Relaxed surfaces of NaClTe2Hf8Si8As4Cu4Se2 (I4/mmm)

Miller indices refer to the conventional cell with roughly a = 3.6 Å, c = 82.4 Å. A slab's termination, or an adsorbate's site, needn't be the most stable one. Unless it was free, the lattice is the bulk crystal's, which may come from another functional.

A (114) slab (20 As, 5 Cl, 20 Cu, 40 Hf, 5 Na, 10 Se, 40 Si and 10 Te atoms), relaxed in r2SCAN+rVV10 with the first 52 atoms held:
150
Lattice="5.1297 0 0 2.5648 41.3511 0 0 0 27.6322" pbc="T T F"
Hf 2.565 21.724 11.522
Te 2.565 2.345 11.684
Si 3.847 33.48 11.699
Si 6.412 33.48 11.699
Hf 5.13 3.736 11.857
Si 1.282 15.465 12.031
Si 3.847 15.465 12.031
Hf 5.13 25.906 12.044
As 2.565 26.865 12.164
Hf 2.565 7.905 12.379
As 5.13 8.852 12.497
As 5.13 30.272 12.59
Hf 2.565 31.219 12.708
As 2.565 12.259 12.923
Hf 5.13 13.218 13.043
Si 3.847 23.658 13.056
Si 6.412 23.658 13.056
Hf 5.13 35.388 13.23
Si 1.282 5.644 13.388
Si 3.847 5.644 13.388
Te 2.565 36.779 13.404
Hf 2.565 17.4 13.566
Cu 3.847 28.409 13.65
Cu 6.412 28.409 13.65
Se 5.13 18.399 13.691
Na 2.565 40.078 13.816
Cl 5.13 40.078 13.816
Se 2.565 20.407 13.942
Cu 1.282 10.397 13.983
Cu 3.847 10.397 13.983
Hf 5.13 21.406 14.067
Te 5.13 2.026 14.229
Si 3.847 33.162 14.244
Si 6.412 33.162 14.244
Hf 2.565 3.418 14.402
Si 1.282 15.147 14.576
Si 3.847 15.147 14.576
Hf 2.565 25.588 14.589
As 5.13 26.547 14.709
Hf 5.13 7.587 14.924
As 2.565 8.534 15.042
As 2.565 29.953 15.135
Hf 5.13 30.901 15.254
As 5.13 11.941 15.468
Hf 2.565 12.9 15.588
Si 3.847 23.34 15.601
Si 6.412 23.34 15.601
Hf 2.565 35.07 15.775
Si 1.282 5.326 15.933
Si 3.847 5.326 15.933
Te 5.13 36.461 15.949
Hf 5.13 17.081 16.111
As 5.13 30.891 7.381
Te 2.565 36.803 7.63
As 2.565 12.969 7.716
Hf 2.565 31.636 7.869
Si 3.84 24.242 8.127
Si 6.419 24.242 8.127
Hf 5.13 13.723 8.218
Cl 5.13 40.55 8.318
Se 5.13 18.959 8.396
Hf 5.13 35.906 8.363
Si 1.281 6.358 8.476
Si 3.849 6.358 8.476
Na 2.565 40.706 8.512
Cu 3.866 29.116 8.568
Cu 6.394 29.116 8.568
Se 2.565 21.002 8.73
Hf 2.565 18.144 8.79
Cu 1.308 11.173 8.9
Cu 3.822 11.173 8.9
Te 5.13 2.841 8.977
Hf 5.13 21.971 9.054
Si 3.847 33.708 9.162
Si 6.413 33.708 9.162
As 5.13 27.181 9.325
Hf 2.565 4.129 9.355
Si 1.276 15.82 9.468
Si 3.854 15.82 9.468
Hf 2.565 26.216 9.532
As 2.565 9.222 9.642
Hf 5.13 8.284 9.88
As 2.565 30.495 10.135
Hf 5.13 31.48 10.206
As 5.13 12.525 10.458
Hf 2.565 13.537 10.524
Si 3.846 23.967 10.53
Si 6.413 23.967 10.53
Hf 2.565 35.667 10.659
Te 5.13 37.154 10.804
Si 1.281 5.993 10.873
Si 3.849 5.993 10.873
Hf 5.13 17.739 11.058
Cu 3.898 28.624 11.094
Cu 6.361 28.624 11.094
Cl 2.565 40.014 11.097
Na 5.13 40.493 11.065
Se 2.565 18.776 11.24
Cu 1.327 10.644 11.428
Cu 3.803 10.644 11.428
Se 5.13 20.704 11.399
Se 2.565 18.102 16.233
Cu 3.892 28.162 16.204
Cu 6.368 28.162 16.204
Se 5.13 20.03 16.392
Cu 1.333 10.182 16.538
Cu 3.796 10.182 16.538
Cl 2.565 40.142 16.535
Hf 2.565 21.067 16.575
Na 5.13 39.664 16.567
Te 2.565 1.652 16.828
Si 3.846 32.813 16.76
Si 6.414 32.813 16.76
Hf 5.13 3.138 16.973
Si 1.281 14.839 17.103
Si 3.849 14.839 17.103
Hf 5.13 25.268 17.108
As 2.565 26.281 17.175
Hf 2.565 7.326 17.426
As 5.13 8.311 17.498
Hf 2.565 30.522 17.752
As 5.13 29.584 17.99
Hf 5.13 12.59 18.1
Si 3.841 22.986 18.165
Si 6.418 22.986 18.165
As 2.565 11.625 18.308
Hf 5.13 34.677 18.277
Si 1.282 5.098 18.47
Si 3.848 5.098 18.47
Hf 2.565 16.834 18.578
Cu 3.873 27.633 18.732
Cu 6.386 27.633 18.732
Te 2.565 35.964 18.655
Hf 5.13 20.662 18.842
Se 5.13 17.803 18.903
Cu 1.301 9.689 19.064
Cu 3.829 9.689 19.064
Na 2.565 39.451 19.121
Se 2.565 19.847 19.236
Si 3.845 32.447 19.156
Si 6.414 32.447 19.156
Hf 2.565 2.9 19.269
Cl 5.13 39.606 19.314
Hf 2.565 25.083 19.414
Si 1.275 14.564 19.505
Si 3.854 14.564 19.505
Hf 5.13 7.169 19.763
As 5.13 25.837 19.916
Te 5.13 2.002 20.003
As 2.565 7.915 20.251

A (116) slab (20 As, 5 Cl, 20 Cu, 40 Hf, 5 Na, 10 Se, 40 Si and 10 Te atoms), relaxed in r2SCAN+rVV10 with the first 50 atoms held:
150
Lattice="5.1297 0 0 0 41.7469 0 0 0 27.1034" pbc="T T F"
Hf 0 25.345 11.817
Si 1.282 5.039 11.924
Si 3.847 5.039 11.924
As 2.565 11.67 11.863
Si 1.282 32.926 11.934
Si 3.847 32.926 11.934
Na 0 39.856 11.929
Cl 2.565 39.856 11.929
Hf 0 12.62 12.041
As 2.565 26.295 11.996
Te 0 1.377 12.542
As 0 29.669 12.628
Si 1.282 23.04 12.69
Si 3.847 23.04 12.69
Hf 2.565 2.755 12.8
Cu 1.282 9.747 12.807
Cu 3.847 9.747 12.807
Hf 2.565 16.762 12.817
Hf 2.565 30.608 12.804
Se 0 17.752 13.003
Se 2.565 19.741 13.376
Hf 0 6.885 13.575
Hf 0 20.73 13.562
Cu 1.282 27.746 13.572
Cu 3.847 27.746 13.572
Hf 0 34.737 13.579
Si 1.282 14.452 13.689
Si 3.847 14.452 13.689
As 2.565 7.823 13.751
Te 2.565 36.115 13.837
Hf 2.565 24.872 14.338
Si 1.282 4.566 14.445
Si 3.847 4.566 14.445
As 0 11.197 14.383
Cl 0 39.383 14.45
Na 2.565 39.383 14.45
As 0 25.822 14.516
Si 1.282 32.453 14.455
Si 3.847 32.453 14.455
Hf 2.565 12.147 14.562
Te 2.565 0.904 15.063
As 2.565 29.197 15.149
Si 1.282 22.567 15.211
Si 3.847 22.567 15.211
Hf 0 2.282 15.321
Cu 1.282 9.274 15.328
Cu 3.847 9.274 15.328
Hf 0 16.289 15.338
Hf 0 30.135 15.325
Se 2.565 17.279 15.524
Te 0 3.131 7.029
As 0 30.599 7.467
Se 0 18.592 7.767
Si 1.29 23.906 7.809
Si 3.84 23.906 7.809
Hf 2.565 3.755 8.002
Hf 2.565 31.315 8.001
Cu 1.304 10.57 8.054
Cu 3.826 10.57 8.054
Hf 2.565 17.757 8.116
Te 2.565 36.506 8.074
As 2.565 8.56 8.231
Se 2.565 20.63 8.212
Cu 1.264 28.756 8.545
Cu 3.866 28.756 8.545
Hf 0 21.581 8.592
Hf 0 7.904 8.735
Si 1.269 15.402 8.673
Si 3.86 15.402 8.673
Hf 0 35.54 8.753
As 0 12.265 9.068
As 0 26.776 9.181
Na 2.565 39.819 9.247
Cl 0 40.238 9.156
Hf 2.565 25.79 9.331
Si 1.281 5.589 9.427
Si 3.849 5.589 9.427
Si 1.281 33.306 9.412
Si 3.849 33.306 9.412
Hf 2.565 13.08 9.569
Te 2.565 1.782 9.929
Si 1.285 23.483 10.19
Si 3.845 23.483 10.19
As 2.565 30.038 10.192
Hf 0 3.27 10.262
Hf 0 17.262 10.344
Hf 0 31.019 10.322
Cu 1.269 10.225 10.382
Cu 3.861 10.225 10.382
Se 2.565 18.288 10.597
Se 0 20.182 10.859
Hf 2.565 21.154 11.024
Cu 1.231 28.113 11.034
Cu 3.899 28.113 11.034
Hf 2.565 35.163 11.033
Hf 2.565 7.403 11.088
Si 1.289 14.933 11.137
Si 3.841 14.933 11.137
As 0 8.285 11.27
Te 0 36.651 11.266
Se 0 19.209 15.801
Hf 2.565 20.234 16.043
Hf 2.565 6.477 16.136
Cu 1.239 27.336 16.104
Cu 3.89 27.336 16.104
Si 1.291 13.983 16.229
Si 3.839 13.983 16.229
Hf 2.565 34.265 16.166
As 0 7.448 16.297
Te 0 35.62 16.413
As 2.565 10.696 16.817
Hf 0 24.398 16.834
Si 1.281 4.165 16.92
Si 3.849 4.165 16.92
As 2.565 25.402 16.961
Si 1.287 31.936 16.953
Si 3.843 31.936 16.953
Hf 0 11.664 17.069
Na 0 38.992 17.179
Cl 2.565 39.375 17.19
Si 1.29 22.053 17.749
Si 3.84 22.053 17.749
Hf 2.565 1.945 17.807
Hf 2.565 15.886 17.797
Hf 2.565 29.578 17.794
Te 0 0.672 17.876
Cu 1.28 8.812 18.021
Cu 3.85 8.812 18.021
As 0 28.644 17.974
Se 0 16.821 18.171
Hf 0 19.696 18.282
Hf 0 6.048 18.54
Se 2.565 18.856 18.624
Cu 1.259 26.657 18.6
Cu 3.87 26.657 18.6
Hf 0 33.676 18.606
Si 1.288 13.574 18.698
Si 3.841 13.574 18.698
As 2.565 6.895 18.995
Hf 2.565 24.071 19.125
Te 2.565 34.879 19.093
Si 1.289 3.802 19.319
Si 3.84 3.802 19.319
Hf 2.565 11.163 19.285
Si 1.284 31.394 19.321
Si 3.846 31.394 19.321
As 0 10.345 19.548
Na 2.565 38.127 19.545
As 0 24.792 19.669
Cl 0 37.994 19.739

A (116) slab (20 As, 5 Cl, 20 Cu, 40 Hf, 5 Na, 10 Se, 40 Si and 10 Te atoms), relaxed in r2SCAN+rVV10 with the first 60 atoms held:
150
Lattice="5.1297 0 0 0 41.7469 0 0 0 27.7375" pbc="T T F"
Se 2.565 18.795 11.534
Hf 0 5.939 11.733
Hf 0 19.785 11.72
Cu 1.282 26.8 11.731
Cu 3.847 26.8 11.731
Hf 0 33.792 11.737
Si 1.282 13.507 11.847
Si 3.847 13.507 11.847
As 2.565 6.877 11.909
Te 2.565 35.17 11.996
As 0 10.252 12.542
Hf 2.565 23.927 12.497
Si 1.282 3.621 12.603
Si 3.847 3.621 12.603
Si 1.282 31.508 12.614
Si 3.847 31.508 12.614
Cl 0 38.438 12.608
Na 2.565 38.438 12.608
Hf 2.565 11.202 12.72
As 0 24.877 12.675
Te 2.565 41.706 13.221
As 2.565 28.251 13.308
Si 1.282 21.622 13.369
Si 3.847 21.622 13.369
Hf 0 1.337 13.48
Cu 1.282 8.329 13.486
Cu 3.847 8.329 13.486
Hf 0 15.344 13.497
Hf 0 29.189 13.484
Se 2.565 16.334 13.682
Se 0 18.322 14.055
Hf 2.565 19.312 14.241
Hf 2.565 5.466 14.254
Cu 1.282 26.327 14.252
Cu 3.847 26.327 14.252
Hf 2.565 33.319 14.258
As 0 6.405 14.43
Si 1.282 13.034 14.368
Si 3.847 13.034 14.368
Te 0 34.697 14.516
Hf 0 23.454 15.018
Si 1.282 3.148 15.124
Si 3.847 3.148 15.124
As 2.565 9.779 15.063
Si 1.282 31.035 15.134
Si 3.847 31.035 15.134
Na 0 37.965 15.129
Cl 2.565 37.965 15.129
Hf 0 10.729 15.241
As 2.565 24.404 15.196
Te 0 41.233 15.742
As 0 27.778 15.829
Si 1.282 21.149 15.89
Si 3.847 21.149 15.89
Hf 2.565 0.864 16
Cu 1.282 7.856 16.007
Cu 3.847 7.856 16.007
Hf 2.565 14.871 16.018
Hf 2.565 28.717 16.004
Se 0 15.861 16.203
Cl 0 39.82 7.315
As 0 11.284 7.388
Na 2.565 39.693 7.509
Si 1.284 4.68 7.738
Si 3.846 4.68 7.738
Si 1.288 32.251 7.743
Si 3.842 32.251 7.743
Hf 2.565 12.005 7.933
Te 2.565 1.196 7.964
As 2.565 29.124 8.106
Se 2.565 17.223 8.435
Hf 0 2.398 8.453
Cu 1.258 9.42 8.459
Cu 3.871 9.42 8.459
Si 1.276 22.528 8.49
Si 3.853 22.528 8.49
Hf 0 30.005 8.538
Hf 0 16.384 8.776
Se 0 19.247 8.89
As 0 7.432 9.085
Hf 2.565 34.123 9.245
Te 0 35.397 9.18
Hf 2.565 6.496 9.265
Si 1.288 14.022 9.309
Si 3.842 14.022 9.309
Hf 2.565 20.198 9.273
Cu 1.288 27.335 9.254
Cu 3.842 27.335 9.254
As 2.565 25.383 9.889
Cl 2.565 38.458 9.87
Na 0 38.821 9.877
Hf 0 24.419 10.024
Si 1.287 4.138 10.106
Si 3.843 4.138 10.106
As 2.565 10.674 10.097
Si 1.281 31.913 10.139
Si 3.849 31.913 10.139
Hf 0 11.677 10.224
Te 0 0.452 10.643
As 0 28.7 10.821
Hf 2.565 1.809 10.892
Si 1.279 22.095 10.868
Si 3.85 22.095 10.868
Cu 1.24 8.739 10.955
Cu 3.89 8.739 10.955
Hf 2.565 15.838 11.014
Hf 2.565 29.615 10.965
Se 0 16.864 11.26
Se 2.565 17.795 16.478
Hf 0 5.022 16.739
Hf 0 18.822 16.727
Cu 1.332 25.935 16.805
Cu 3.798 25.935 16.805
Hf 0 32.804 16.803
As 2.565 5.963 16.881
Si 1.286 12.563 16.871
Si 3.843 12.563 16.871
Te 2.565 34.295 17.133
Hf 2.565 22.982 17.514
Si 1.283 2.729 17.642
Si 3.846 2.729 17.642
As 0 23.996 17.633
Hf 2.565 10.241 17.718
Si 1.281 30.488 17.663
Si 3.849 30.488 17.663
As 0 9.236 17.832
Na 2.565 37.988 17.807
Cl 0 37.631 17.91
Hf 0 0.5 18.295
Si 1.278 20.645 18.437
Si 3.852 20.645 18.437
Hf 0 28.148 18.351
Cu 1.266 7.277 18.515
Cu 3.864 7.277 18.515
Hf 0 14.457 18.466
As 2.565 27.309 18.684
Se 2.565 15.412 18.85
Te 2.565 41.259 18.938
Hf 2.565 18.278 18.961
Hf 2.565 4.708 19.074
Hf 2.565 32.34 19.071
Si 1.288 12.126 19.246
Si 3.841 12.126 19.246
Se 0 17.442 19.301
Cu 1.296 25.295 19.296
Cu 3.833 25.295 19.296
As 0 5.432 19.594
Hf 0 22.682 19.798
Te 0 32.94 20.05
As 2.565 23.425 20.339

A (114) slab (20 As, 5 Cl, 20 Cu, 40 Hf, 5 Na, 10 Se, 40 Si and 10 Te atoms), relaxed in r2SCAN+rVV10 with the first 53 atoms held:
150
Lattice="5.1297 0 0 2.5648 41.3511 0 0 0 27.5107" pbc="T T F"
Na 2.565 40.715 11.482
Cl 5.13 40.715 11.482
Cu 1.282 11.033 11.649
Cu 3.847 11.033 11.649
Se 2.565 21.043 11.608
Hf 5.13 22.043 11.733
Te 5.13 2.663 11.895
Si 3.847 33.798 11.91
Si 6.412 33.798 11.91
Hf 2.565 4.054 12.069
Si 1.282 15.784 12.243
Si 3.847 15.784 12.243
Hf 2.565 26.224 12.256
As 5.13 27.183 12.376
Hf 5.13 8.223 12.59
As 2.565 9.17 12.708
As 2.565 30.59 12.801
Hf 5.13 31.537 12.92
As 5.13 12.577 13.134
Hf 2.565 13.536 13.254
Si 3.847 23.977 13.267
Si 6.412 23.977 13.267
Hf 2.565 35.706 13.441
Si 1.282 5.962 13.6
Si 3.847 5.962 13.6
Te 5.13 37.098 13.615
Hf 5.13 17.718 13.777
Se 2.565 18.717 13.902
Cu 3.847 28.727 13.861
Cu 6.412 28.727 13.861
Cl 2.565 40.397 14.027
Na 5.13 40.397 14.027
Cu 1.282 10.715 14.194
Cu 3.847 10.715 14.194
Se 5.13 20.725 14.153
Hf 2.565 21.724 14.278
Te 2.565 2.345 14.44
Si 3.847 33.48 14.455
Si 6.412 33.48 14.455
Hf 5.13 3.736 14.614
Si 1.282 15.465 14.788
Si 3.847 15.465 14.788
Hf 5.13 25.906 14.801
As 2.565 26.865 14.921
Hf 2.565 7.905 15.135
As 5.13 8.852 15.254
As 5.13 30.272 15.347
Hf 2.565 31.219 15.465
As 2.565 12.259 15.679
Hf 5.13 13.218 15.799
Si 3.847 23.658 15.812
Si 6.412 23.658 15.812
Hf 5.13 35.388 15.986
As 2.564 9.758 7.461
As 2.565 31.212 7.593
Hf 5.129 8.947 7.797
Te 5.13 37.106 7.829
As 5.129 13.371 7.905
Hf 5.13 31.957 8.081
Si 3.854 24.566 8.337
Si 6.405 24.566 8.337
Hf 2.564 14.086 8.411
Si 1.263 6.617 8.575
Si 3.866 6.616 8.574
Se 2.565 19.283 8.608
Hf 2.565 36.232 8.577
Cl 2.565 40.578 8.671
Cu 1.283 11.428 8.816
Cu 3.846 11.428 8.815
Cu 3.83 29.437 8.779
Cu 6.43 29.437 8.779
Na 5.13 41.043 8.841
Se 5.13 21.326 8.939
Hf 5.13 18.473 9.002
Te 2.565 3.145 9.168
Hf 2.565 22.299 9.262
Si 3.846 34.03 9.374
Si 6.413 34.03 9.374
As 2.565 27.502 9.537
Hf 5.13 4.41 9.562
Si 1.291 16.15 9.684
Si 3.839 16.149 9.685
Hf 5.13 26.538 9.744
Hf 2.565 8.588 10.03
As 5.13 9.626 10.21
As 5.13 30.816 10.346
Hf 2.565 31.8 10.417
As 2.565 12.816 10.602
Hf 5.13 13.86 10.707
Si 3.85 24.288 10.74
Si 6.41 24.288 10.74
Hf 5.13 35.982 10.872
Si 1.269 6.309 11.048
Si 3.861 6.31 11.047
Te 2.565 37.475 11.025
Hf 2.565 18.068 11.274
Cu 3.797 28.944 11.306
Cu 6.463 28.944 11.306
Se 5.13 19.097 11.454
Si 1.256 5.665 16.147
Si 3.859 5.659 16.149
Te 2.565 36.75 16.199
Hf 2.56 17.452 16.337
Se 5.126 18.447 16.448
Cu 3.803 28.478 16.414
Cu 6.456 28.478 16.414
Cu 1.552 10.278 16.614
Se 2.563 20.363 16.609
Cu 4.125 10.569 16.664
Cl 5.128 40.341 16.731
Hf 5.128 21.393 16.788
Na 2.563 39.957 16.792
Te 5.122 1.921 16.995
Si 3.85 33.125 16.974
Si 6.409 33.125 16.974
Hf 2.554 3.461 17.169
Si 1.268 15.194 17.308
Si 3.837 15.188 17.305
Hf 2.564 25.59 17.319
As 5.129 26.6 17.385
Hf 5.103 7.663 17.611
Hf 5.13 30.829 17.962
As 2.525 8.401 18.101
As 2.565 29.901 18.2
Hf 2.527 12.939 18.286
Si 3.853 23.311 18.377
Si 6.404 23.311 18.378
Hf 2.565 34.975 18.509
Si 1.291 5.447 18.607
Si 3.812 5.446 18.613
As 5.077 12.128 18.624
Hf 5.119 17.168 18.786
Cu 1.125 10.148 18.937
Cu 3.823 27.954 18.944
Cu 6.436 27.954 18.944
Te 5.13 36.262 18.882
Cu 3.698 10.215 18.964
Se 2.557 18.138 19.118
Hf 2.562 20.996 19.06
Na 5.127 39.752 19.339
Hf 5.12 3.236 19.397
Si 3.85 32.746 19.371
Si 6.409 32.746 19.371
Se 5.125 20.176 19.452
Cl 2.562 39.945 19.541
Hf 5.129 25.407 19.628
Si 1.279 14.911 19.721
Si 3.81 14.904 19.715
As 2.564 26.16 20.127
Te 2.555 2.399 20.17
